Relaxed structures from a DFT study of these cases:
- the reaction Zn* + PMe3(g) → Zn(PMe3)* at a top Zn atom (originally bonded to 5 F) on ZnF2(110)
- the reaction Zn(PMe3)* + 2 F* → Zn vacancy + ZnF2(PMe3)(g) at a top Zn atom (originally bonded to 5 F) on ZnF2(110)
- the reaction Zn* + 2 F* → Zn vacancy + ZnF2(g) at a top Zn atom (originally bonded to 5 F) on ZnF2(110)
- the reaction Zn* + 2 F* + PMe3(g) → Zn vacancy + ZnF2(PMe3)(g) at a top Zn atom (originally bonded to 5 F) on ZnF2(110)
- the vacancy left by removing a top Zn atom (originally bonded to 5 F) and 2 F on ZnF2(110)
- the etch reaction ZnF2(s) + PMe3(g) → ZnF2(PMe3)(g) of bulk ZnF2 (P42/mnm)
- a top Zn atom (originally bonded to 5 F) carrying 1 PMe3 on ZnF2(110)

They can include metastable forms and reference structures, such as a clean host or a free molecule. Learned potentials proposed many of the starting structures, and made any amorphous part.

A slab (C3F96H9PZn48), relaxed in r2SCAN+rVV10 with the first 40 atoms held:
157
Lattice="13.2354 0 0 6.6177 12.4841 0 0 0 30" pbc="T T F"
F 0.038 0 6
F 6.654 0 6
F 6.655 3.121 6
F 13.273 3.121 6
F 6.655 6.242 6
F 13.272 6.242 6
F 6.656 9.364 6
F 13.272 9.363 6
F 4.474 1.561 6.997
F 11.092 1.561 6.997
F 4.474 4.682 6.997
F 11.091 4.682 6.997
F 4.474 7.803 6.997
F 11.091 7.803 6.997
F 11.091 10.924 6.997
F 17.709 10.924 6.997
Zn 6.56 1.561 7.133
Zn 13.178 1.561 7.133
Zn 6.56 4.682 7.133
Zn 13.178 4.682 7.133
Zn 6.56 7.803 7.133
Zn 13.178 7.803 7.133
Zn 6.56 10.924 7.133
Zn 13.178 10.924 7.133
F 2.024 1.561 7.246
F 8.642 1.561 7.245
F 8.642 4.682 7.246
F 15.259 4.682 7.246
F 8.642 7.803 7.246
F 15.259 7.803 7.245
F 8.642 10.924 7.246
F 15.259 10.924 7.246
Zn 3.267 0 7.312
Zn 9.885 0 7.311
Zn 3.267 3.121 7.311
Zn 9.884 3.121 7.311
Zn 9.884 6.242 7.312
Zn 16.502 6.242 7.311
Zn 9.884 9.363 7.312
Zn 16.502 9.363 7.311
F 13.074 0.002 8.558
F 6.464 3.124 8.559
F 13.08 3.123 8.557
F 6.462 6.242 8.559
F 13.076 6.242 8.557
F 6.464 9.36 8.558
F 13.08 9.361 8.557
F 13.074 12.482 8.558
F 3.416 0.005 9.258
F 3.407 3.117 9.264
F 10.025 3.161 9.266
F 3.409 6.242 9.263
F 10.012 6.243 9.299
F 10.026 9.323 9.266
F 16.642 9.367 9.264
F 16.652 12.478 9.257
F 1.327 1.556 10.43
F 7.935 1.552 10.418
F 14.562 4.679 10.43
F 14.562 7.806 10.431
F 7.935 10.932 10.418
F 14.562 10.929 10.43
Zn 9.928 1.566 10.508
F 7.942 4.688 10.475
Zn 13.237 6.242 10.546
F 7.942 7.797 10.475
Zn 13.238 9.367 10.549
Zn 9.929 10.918 10.51
Zn 0 0.001 10.562
Zn 6.617 -0.001 10.562
Zn 3.311 1.561 10.56
Zn 6.626 3.118 10.555
Zn 13.238 3.118 10.551
Zn 3.312 4.679 10.551
Zn 9.93 4.718 10.646
Zn 6.614 6.242 10.553
Zn 9.93 7.767 10.647
Zn 16.548 7.805 10.551
Zn 6.627 9.366 10.554
Zn 16.547 10.923 10.56
F 5.296 1.557 10.677
F 11.918 1.56 10.675
F 5.296 4.674 10.67
F 11.924 4.681 10.698
F 5.296 7.811 10.67
F 11.925 7.803 10.699
F 11.919 10.924 10.676
F 18.532 10.926 10.677
F 9.832 0.006 11.839
F 9.806 3.077 11.815
F 16.46 6.242 11.848
F 9.805 9.406 11.817
F 9.832 12.478 11.84
F 3.216 3.124 11.855
F 16.451 9.361 11.855
F 9.862 6.241 12.004
F 6.715 6.243 12.549
F 13.455 6.241 12.54
F 13.445 9.398 12.549
F 0.161 0.001 12.569
F 6.778 0.001 12.571
F 6.741 3.091 12.558
F 13.444 3.09 12.551
F 6.744 9.394 12.558
F 11.266 4.569 13.731
F 11.265 7.912 13.729
Zn 3.357 0.015 13.786
Zn 3.35 3.13 13.804
Zn 9.972 3.084 13.753
Zn 3.363 6.243 13.794
Zn 9.975 9.398 13.757
Zn 16.589 9.356 13.803
Zn 16.592 12.469 13.786
F 11.226 1.535 13.886
F 4.599 1.569 13.89
F 4.597 4.68 13.896
Zn 6.691 4.672 13.947
Zn 13.292 4.672 13.922
F 4.598 7.805 13.897
Zn 6.693 7.816 13.946
Zn 13.295 7.819 13.913
F 11.227 10.949 13.883
F 17.836 10.916 13.886
Zn 6.68 1.561 14.003
Zn 13.302 1.561 13.993
F 8.732 4.575 14.033
F 8.735 7.907 14.042
Zn 6.683 10.926 13.999
Zn 13.302 10.928 13.993
F 8.764 1.528 14.135
F 2.15 1.571 14.137
F 15.376 4.695 14.133
Zn 10.043 6.239 14.077
F 15.377 7.793 14.127
F 15.386 10.913 14.139
F 8.767 10.955 14.136
F 13.21 0.004 15.141
F 6.586 3.131 15.138
F 13.227 3.139 15.126
F 6.605 6.245 15.095
F 13.134 6.253 15.079
F 13.226 9.349 15.125
F 6.584 9.358 15.136
F 13.208 12.482 15.144
P 10.207 6.247 16.426
H 11.894 7.977 16.616
H 10.815 3.942 16.813
H 12.235 4.993 16.778
H 10.251 8.616 16.824
H 8.124 5.17 16.989
H 7.959 6.918 16.989
C 11.209 4.909 17.13
C 10.921 7.787 17.067
C 8.615 6.099 17.28
H 11.179 4.958 18.22
H 11.022 7.736 18.153
H 8.774 6.11 18.36
